Relaxed structures: I4/mmm TaNi2(110) on Fd-3m C(111)

1 cell of TaNi2(110) on 3 of C(111), with [1-11] along [1-21]; the film is strained by −1.7% and −3.3% in the plane and +1.7% along its normal. The learned potential PET-MAD placed the film on the substrate, for up to three pairs of terminations. DFT then relaxed up to 6 Å on each side of the interface, with the rest of the substrate held and the rest of the film rigid, and the same atoms of each slab alone.

The interface (42 C, 3 H, 12 Ni and 6 Ta atoms), relaxed in r2SCAN+rVV10:
63
Lattice="0 4.3586 0 -3.7747 -2.1793 0 0 0 40.32" pbc="T T F"
H -3.773 0.726 6.558
H -1.257 0.726 6.558
H -2.515 2.905 6.558
C -3.774 0.726 7.659
C -1.258 0.726 7.659
C -2.516 2.905 7.659
C -3.774 -0.727 8.143
C -2.516 1.452 8.143
C -1.258 3.632 8.143
C -2.516 1.452 9.684
C 0 1.452 9.684
C -1.258 3.632 9.684
C -2.516 0 10.197
C -3.774 2.179 10.197
C -1.258 2.179 10.197
C -2.516 0 11.735
C 0 0 11.735
C -1.258 2.179 11.735
C -2.516 -1.453 12.248
C -1.258 0.726 12.248
C 0 2.906 12.248
C -2.516 -1.453 13.789
C -1.258 0.726 13.789
C 0 2.906 13.789
C -1.258 -0.726 14.303
C -2.516 1.453 14.303
C 0 1.453 14.303
C -1.258 -0.726 15.844
C -2.516 1.453 15.844
C 0 1.453 15.844
C -2.516 0 16.358
C 0 0 16.358
C -1.258 2.179 16.358
C -2.516 -0.001 17.904
C -3.773 2.179 17.904
C -1.256 2.178 17.902
C -3.774 0.731 18.41
C -1.262 0.723 18.41
C -2.507 2.9 18.406
C -3.773 0.733 19.987
C -1.263 0.723 19.987
C -2.51 2.902 19.969
C -3.755 -0.738 20.393
C -1.269 -0.73 20.491
C -2.519 1.465 20.492
Ta -0.381 1.682 22.438
Ni -1.592 -0.49 22.538
Ni -2.881 1.635 22.539
Ni -3.012 0.307 24.681
Ni -0.506 0.29 24.679
Ta -1.821 2.514 24.752
Ta -3.71 -0.755 26.952
Ni -2.461 1.419 26.983
Ni -1.193 3.615 26.983
Ni -3.074 0.334 29.22
Ni -0.555 0.328 29.22
Ta -1.815 2.51 29.22
Ta -3.706 -0.754 31.447
Ni -2.441 1.439 31.489
Ni -1.198 3.591 31.485
Ni -3.085 0.319 33.618
Ni -0.552 0.347 33.616
Ta -1.817 2.515 33.7

The slab of Fd-3m C(111) alone (42 C and 3 H atoms), relaxed in r2SCAN+rVV10:
45
Lattice="0 4.3586 0 -3.7747 -2.1793 0 0 0 28" pbc="T T F"
H -3.773 0.726 7.023
H -1.257 0.726 7.023
H -2.515 2.905 7.023
C -3.774 0.726 8.123
C -1.258 0.726 8.123
C -2.516 2.905 8.123
C -3.774 -0.727 8.608
C -2.516 1.452 8.608
C -1.258 3.632 8.608
C -2.516 1.452 10.15
C 0 1.452 10.15
C -1.258 3.632 10.15
C -2.516 0 10.662
C -3.774 2.179 10.662
C -1.258 2.179 10.662
C -2.516 0 12.2
C 0 0 12.2
C -1.258 2.179 12.2
C -2.516 -1.453 12.713
C -1.258 0.726 12.713
C 0 2.906 12.713
C -2.516 -1.453 14.254
C -1.258 0.726 14.254
C 0 2.906 14.254
C -1.258 -0.726 14.768
C -2.516 1.453 14.768
C 0 1.453 14.768
C -1.258 -0.726 16.309
C -2.516 1.453 16.309
C 0 1.453 16.309
C -2.516 0 16.823
C 0 0 16.823
C -1.258 2.179 16.823
C -2.517 0 18.379
C -3.771 2.178 18.377
C -1.262 2.177 18.377
C -1.255 0.724 18.862
C -2.515 2.906 18.857
C -0.002 2.904 18.862
C -3.752 0.718 20.549
C -1.238 0.716 20.549
C -2.497 2.901 20.548
C -3.753 -0.736 20.814
C -2.492 1.447 20.811
C -1.236 3.62 20.816

The strained slab of I4/mmm TaNi2(110) alone (12 Ni and 6 Ta atoms), relaxed in r2SCAN+rVV10:
18
Lattice="0 4.3586 0 -3.7747 -2.1793 0 0 0 25.6" pbc="T T F"
Ta -3.686 -0.771 7.143
Ni -2.425 1.416 7.28
Ni -1.175 3.58 7.28
Ni -3.062 0.3 9.392
Ni -0.527 0.332 9.392
Ta -1.795 2.496 9.428
Ta -3.683 -0.774 11.669
Ni -2.43 1.398 11.672
Ni -1.163 3.592 11.672
Ni -3.053 0.317 13.921
Ni -0.534 0.311 13.921
Ta -1.795 2.493 13.921
Ta -3.685 -0.771 16.149
Ni -2.42 1.422 16.191
Ni -1.177 3.574 16.187
Ni -3.064 0.302 18.32
Ni -0.531 0.33 18.317
Ta -1.797 2.499 18.401
